Relaxed point defects in Ge2GaNi20B6 (Fm-3m)

Each is one defect in a periodic cell, named by the atoms that it adds and removes. Nearby atoms may have rearranged, and its site needn't be the most stable one. Unless it was free, the lattice is the bulk crystal's, which may come from another functional.

One interstitial N atom (B6GaGe2NNi20), relaxed in r2SCAN with the lattice free:
30
Lattice="5.2444 -0.0613 -5.2363 -5.2444 -5.2363 -0.0614 -0.0278 5.203 -5.203" pbc="T T T"
Ni 3.456 3.367 -10.434
Ni -0.019 1.651 -8.727
Ni 5.144 3.38 -8.685
Ni 3.456 5.129 -8.673
Ge 2.74 2.53 -7.835
B 0.006 -0.105 -7.598
Ni -3.469 -0.076 -7.015
Ni 3.507 -0.023 -7.016
Ni -0.019 3.422 -6.956
Ni -1.248 -1.296 -6.481
Ni -1.22 1.174 -6.479
Ni 1.286 1.206 -6.511
Ni 1.226 -1.243 -6.407
B 0.036 -2.435 -5.287
Ga -5.247 -0.044 -5.261
Ni 3.507 1.711 -5.282
Ni -3.477 -1.841 -5.237
B -2.367 -0.058 -5.247
B 2.415 -0.061 -5.244
Ni -3.469 1.71 -5.229
B 0.006 2.293 -5.2
Ni 1.226 1.102 -4.062
Ni -1.183 -1.282 -4.023
Ni 1.306 -1.347 -3.958
Ni -1.248 1.176 -4.009
Ni -3.477 -0.068 -3.465
B 0.036 -0.018 -2.87
Ge -3.151 -2.481 -2.824
N -1.312 -2.688 -2.617
Ni -5.168 -3.487 -1.818
